Relaxed structures: amorphous Si52Al31B17 oxide

A learned potential made each cell by melting and quenching, and DFT then relaxed it at 0 K.

A cell of the glass, with its volume free (Al12B6O65Si19), relaxed in r2SCAN+rVV10:
102
Lattice="11.248 0 0 0 11.248 0 0 0 11.248" pbc="T T T"
O 5.044 0.75 0.016
O 6.902 3.666 0.128
O 9.117 7.825 0.137
O 9.59 3.077 0.323
Si 8.4 4.241 0.321
O 8.238 0.476 0.544
O 0.715 9.973 0.532
O 2.48 0.784 0.629
Al 5.309 4.058 0.713
O 11.166 1.29 0.907
Si 3.952 1.295 1.069
O 4.162 2.857 1.084
Si 0.962 8.39 1.061
Si 1.101 0.144 1.168
Al 11.072 3.104 1.389
O 1.4 3.891 1.4
O 6.518 9.9 1.607
O 8.414 5.143 1.66
Al 7.022 6.147 1.747
O 2.832 6.09 1.798
Al 9.316 8.331 1.78
O 2.383 8.594 1.887
Si 7.823 10.918 1.865
O 11.002 7.995 2.047
O 4.973 7.803 2.183
O 5.66 5.118 2.291
O 9.039 9.952 2.288
Si 3.389 7.535 2.535
O 7.571 7.651 2.482
O 4.281 0.734 2.606
Si 2.19 4.716 2.563
Si 6.269 8.713 2.674
O 1.313 0.042 2.794
O 10.288 3.486 2.883
O 7.32 0.671 3.012
O 3.477 4.13 3.342
Al 5.847 1.291 3.534
O 5.857 2.962 3.594
Si 5.064 4.329 3.684
O 1.082 4.988 3.729
O 1.012 2.374 3.955
O 3.502 9.549 3.99
Si 0.822 0.801 4.133
Si 0.074 3.744 4.068
O 3.236 7.271 4.146
Al 3.597 11.221 4.084
O 6.153 9.171 4.187
O 10.715 0.248 4.718
B 3.356 8.487 4.807
O 4.98 0.649 4.957
O 2.144 0.429 5.116
O 5.251 4.965 5.139
O 8.346 10.415 5.372
O 10.769 3.804 5.568
Al 6.959 9.472 5.683
Si 9.715 10.965 5.912
O 3.334 8.674 6.152
O 7.108 7.992 6.556
Al 5.149 0.877 6.706
O 10.482 9.753 6.684
Si 2.044 0.798 6.808
O 1.18 2.136 6.828
Al 5.284 4.339 6.768
O 9.54 0.987 6.877
O 5.894 2.444 6.915
Si 0.246 3.472 6.988
O 6.088 10.581 6.957
B 0.477 9.693 7.208
O 3.535 0.871 7.296
O 1.196 4.676 7.381
O 1.206 10.844 7.441
Si 2.628 8.162 7.516
O 1.042 8.486 7.46
O 6.835 4.385 7.625
B 6.948 3.052 7.673
O 3.819 4.251 7.66
O 2.872 6.623 7.702
O 10.338 3.174 8.062
Si 6.927 7.689 8.1
Si 9.4 1.857 8.224
Si 2.549 5.102 8.17
O 7.844 2.288 8.348
B 6.07 10.27 8.32
O 5.739 6.692 8.545
O 3.32 9.054 8.694
O 6.498 9.122 8.842
O 8.271 7.294 8.91
O 5.55 0.007 9.111
O 9.849 1.038 9.516
O 2.228 5.115 9.734
B 3.819 8.834 9.93
Al 5.33 6.501 10.202
B 4.972 11.018 10.346
O 8.88 5.253 10.38
Si 8.386 6.799 10.433
O 3.912 7.565 10.485
O 4.318 9.864 10.664
O 4.461 5.269 11.045
Al 2.692 6.199 10.998
Al 9.577 1.29 11.172
O 6.819 6.658 11.192
O 1.323 7.329 11.164

A cell of the glass, with its volume free (Al12B6O65Si19), relaxed in r2SCAN+rVV10:
102
Lattice="11.2188 0 0 0 11.2188 0 0 0 11.2188" pbc="T T T"
O 4.826 2.132 0.071
O 7.79 5.158 0.063
O 4.54 4.836 0.317
B 2.871 9.826 0.38
O 3.626 10.978 0.396
O 6.266 11.106 0.424
Al 0.85 5.927 0.668
O 7.213 8.294 0.696
Si 4.878 0.655 0.834
Si 9.143 5.306 0.907
O 9.305 9.903 0.965
O 3.12 8.865 1.319
Al 4.73 3.525 1.372
O 9.654 3.983 1.596
O 0.871 7.422 1.581
O 9.099 6.597 1.836
O 1.006 4.683 2.005
Al 7.716 7.575 2.197
Si 2.308 7.769 2.199
O 3.076 6.311 2.31
O 4.906 1.172 2.37
O 6.172 3.672 2.385
O 3.414 3.641 2.518
Al 9.405 10.097 2.687
Si 2.467 4.871 2.821
Al 10.776 3.966 2.922
O 6.525 6.683 3.102
O 8.971 0.465 3.15
O 8.053 8.995 3.305
O 10.867 2.371 3.611
O 8.368 2.912 3.675
Si 6.919 3.455 3.72
O 2.46 8.334 3.743
O 10.889 9.856 3.684
O 3.61 10.689 3.741
Si 4.773 0.598 3.911
B 5.518 7.064 3.858
O 5.18 8.487 3.886
Si 9.452 1.725 3.978
O 10.269 5.081 4.117
O 6.152 11.08 4.297
O 2.005 5.008 4.368
Si 3.658 9.212 4.363
Al 6.713 9.475 4.385
O 4.878 6.228 4.707
B 10.406 6.153 4.884
O 4.437 1.735 4.986
B 10.887 10.226 4.954
O 6.408 3.589 5.191
O 9.364 6.974 5.209
B 1.642 5.985 5.281
O 0.413 6.509 5.45
O 9.27 1.385 5.586
O 9.598 9.998 5.664
O 0.604 10.858 5.747
O 3.851 9.324 5.929
Al 8.833 8.356 5.974
O 7.148 8.837 5.972
Al 5.074 2.907 6.063
Si 4.146 6.029 6.123
O 2.63 6.536 6.055
O 4.324 4.466 6.523
Si 9.074 0.16 6.596
O 0.706 1.935 7.233
O 2.074 4.119 7.209
O 7.652 11.092 7.214
Si 0.512 0.342 7.251
O 4.761 6.967 7.288
Al 4.17 8.682 7.464
O 10.194 0.153 7.758
O 4.719 2.575 7.837
O 8.877 8.507 7.785
Al 7.271 9.531 7.884
Si 3.497 3.802 8.044
Si 1.246 3.112 8.181
O 1.547 10.952 8.308
O 5.731 8.862 8.395
O 10.467 6.468 8.544
O 2.811 8.694 8.463
O 0.157 8.866 8.823
Al 5.561 7.1 8.942
Si 10.038 7.998 8.873
O 0.154 3.922 9.03
O 3.999 4.965 9.022
O 6.922 6.093 8.972
O 2.569 2.76 9.074
O 8.91 4.418 9.111
Si 1.622 9.52 9.092
O 6.038 0.567 9.378
Si 10.334 5.079 9.356
Al 5.455 2.203 9.501
O 6.569 3.47 9.617
Si 7.445 4.779 9.731
O 7.601 10.062 9.939
O 4.44 7.12 10.236
O 9.284 8.109 10.275
B 6.616 11.015 10.31
Si 3.715 5.7 10.486
O 1.868 9.705 10.681
O 2.122 5.784 10.754
O 10.494 5.547 10.991
Si 8.36 9.113 11.163

A cell of the glass, with its volume free (Al12B6O65Si19), relaxed in r2SCAN+rVV10:
102
Lattice="11.1225 0 0 0 11.1225 0 0 0 11.1225" pbc="T T T"
O 2.682 1.002 0.227
O 7.08 3.464 0.495
Si 5.997 4.642 0.497
O 1.844 7.878 0.608
O 9.573 4.367 0.678
Al 6.166 8.796 0.66
Al 3.957 11.076 0.826
O 4.606 3.892 0.994
O 10.161 8.166 0.972
Al 1.412 1.962 1.103
O 7.56 9.571 1.143
Al 9.225 9.742 1.22
Al 11.049 5.079 1.348
O 4.928 1.143 1.726
Al 8.343 3.483 1.666
O 6.508 5.628 1.707
O 0.983 3.745 1.756
O 5.278 7.884 1.757
O 3.307 9.816 1.773
O 8.926 1.887 1.925
Si 2.225 8.655 1.963
Si 4.537 2.73 2.11
B 10.071 7.451 2.188
O 0.778 0.971 2.355
O 2.877 2.74 2.377
O 10.792 6.351 2.446
O 0.833 9.393 2.462
B 2.111 3.885 2.571
Si 5.841 6.716 2.697
O 9.733 10.691 2.77
O 9.093 7.967 2.999
O 2.56 7.571 3.113
Si 0.292 10.77 3.072
Si 8.852 0.98 3.223
O 8.357 4.254 3.225
O 2.321 4.946 3.315
O 5.413 2.776 3.443
Al 5.72 1.025 3.515
O 4.642 6.054 3.52
O 7.377 0.595 3.682
O 6.971 7.218 3.748
Si 3.1 6.279 3.882
B 8.321 7.188 3.855
O 4.436 0.162 4.252
O 9.777 1.579 4.433
Si 8.785 4.744 4.679
O 8.933 6.362 4.738
O 0.497 10.704 4.669
B 4.225 10.088 4.843
O 10.261 4.131 5.008
O 2.922 9.607 5.076
O 5.252 9.323 5.273
Si 10.54 2.609 5.406
O 2.808 6.316 5.445
O 1.025 2.489 5.551
Si 1.593 10.206 5.75
O 7.837 4.234 5.902
O 5.25 4.794 5.862
O 3.521 2.596 6.52
O 2.102 0.371 6.588
Si 2.045 1.966 6.706
Si 6.608 4.719 6.83
Al 5.549 8.651 6.799
O 0.857 9.18 6.767
O 9.979 2.328 6.935
O 8.433 0.465 7.037
Si 4.423 3.867 6.959
Si 3.231 6.422 7.015
O 4.539 7.329 7.221
O 7.226 9.048 7.22
B 9.324 1.322 7.572
O 5.842 3.52 7.746
O 3.406 4.92 7.655
O 6.969 6 7.724
O 1.91 6.967 7.771
Si 8.062 10.224 7.903
Si 1.367 8.44 8.134
O 1.44 2.274 8.221
O 4.913 9.803 8.227
O 2.693 9.252 8.602
O 9.486 9.823 8.552
B 3.557 10.26 8.573
O 9.8 1.236 8.912
O 3.443 0.397 8.964
Al 11.01 2.665 9.1
O 10.086 4.107 9.165
O 7.149 10.755 9.176
O 0.3 8.272 9.316
O 0.762 10.949 9.312
Al 6.915 6.468 9.402
Si 5.933 9.78 9.513
Si 10.329 10.796 9.556
Al 1.95 1.051 9.686
O 8.532 6.192 10.045
O 6.398 8.236 9.97
Si 9.692 5.151 10.298
O 5.793 5.505 10.3
O 0.732 2.241 10.593
O 11.115 5.904 10.852
Al 0.362 7.665 10.906
O 5.157 10.136 10.923
O 9.938 10.662 11.076
